Relaxed structures: In0.375Ga0.625As/In0.625Ga0.375As0.8125P0.1875 on InP(001)

Each layer is strained to the substrate's lattice, and an alloy is one quasirandom cell.

A superlattice of the two layers (As43Ga24In24P5), relaxed in r2SCAN:
96
Lattice="8.3226 0 0 0 8.3226 0 0 0 34.9018" pbc="T T T"
Ga 8.311 4.296 0.639
Ga 4.173 4.24 0.689
In 0.001 8.2 0.683
Ga 4.162 8.232 0.718
As 2.073 4.294 2.019
As 6.251 4.295 2.04
As 2.181 8.196 2.155
As 6.144 8.196 2.157
In 2.107 2.125 3.516
In 6.216 2.12 3.523
Ga 2.116 6.198 3.576
Ga 6.207 6.203 3.584
As 0.002 6.234 4.895
As 0.002 2.075 5.033
As 4.16 6.133 5.012
As 4.16 2.191 5.129
In 0 4.191 6.536
Ga 4.161 4.188 6.539
In 0.002 8.281 6.538
In 4.16 8.297 6.533
As 2.185 4.175 8.009
As 6.138 4.175 8.009
As 2.083 8.318 8.12
As 6.24 8.318 8.12
Ga 2.115 2.118 9.419
Ga 6.208 2.118 9.421
Ga 2.115 6.213 9.414
Ga 6.208 6.212 9.415
As 0.001 2.188 10.743
As 0.002 6.143 10.709
As 4.16 2.082 10.846
As 4.16 6.239 10.812
Ga 0.004 4.188 12.18
Ga 4.157 4.183 12.192
In 0 8.307 12.194
Ga 4.161 8.296 12.198
As 6.24 4.227 13.541
As 2.082 4.225 13.561
As 6.133 8.251 13.649
As 2.189 8.251 13.652
Ga 2.116 6.213 15.02
Ga 6.208 6.203 15.006
In 2.127 2.102 15.128
In 6.195 2.114 15.109
As 8.315 6.245 16.318
As 4.17 6.144 16.437
As 8.314 2.055 16.614
As 4.17 2.174 16.76
In 8.319 4.247 18.008
Ga 4.166 4.27 18.036
In 4.203 8.212 18.081
In 8.277 8.211 18.059
As 2.176 4.3 19.48
As 6.147 4.295 19.488
As 2.069 8.182 19.597
P 6.25 8.176 19.604
In 2.122 2.112 20.934
In 6.201 2.065 20.904
Ga 2.062 6.202 21.032
Ga 6.258 6.243 20.995
P 8.315 6.144 22.301
As 8.315 2.181 22.414
As 4.167 6.243 22.4
As 4.169 2.069 22.545
Ga 8.316 4.232 23.747
Ga 4.167 4.197 23.818
In 0.001 8.259 23.783
Ga 4.161 8.278 23.84
As 2.063 4.191 25.143
As 6.259 4.192 25.143
As 2.173 8.306 25.262
As 6.15 8.306 25.26
In 2.113 2.121 26.771
In 6.209 2.127 26.762
In 2.072 6.213 26.807
In 6.249 6.208 26.799
As 8.316 2.063 28.3
P 8.316 6.247 28.261
As 4.167 2.186 28.426
As 4.166 6.148 28.37
Ga 4.165 4.207 29.841
In 8.32 4.218 29.779
In 8.281 8.25 29.822
In 4.201 8.291 29.879
As 6.157 4.249 31.276
As 2.166 4.253 31.271
As 2.06 8.227 31.383
P 6.261 8.217 31.383
Ga 6.26 6.246 32.727
In 2.106 2.113 32.791
In 6.22 2.062 32.752
Ga 2.062 6.205 32.766
P 8.314 6.147 34.029
As 4.17 6.245 34.124
As 8.312 2.18 34.297
As 4.173 2.066 34.383
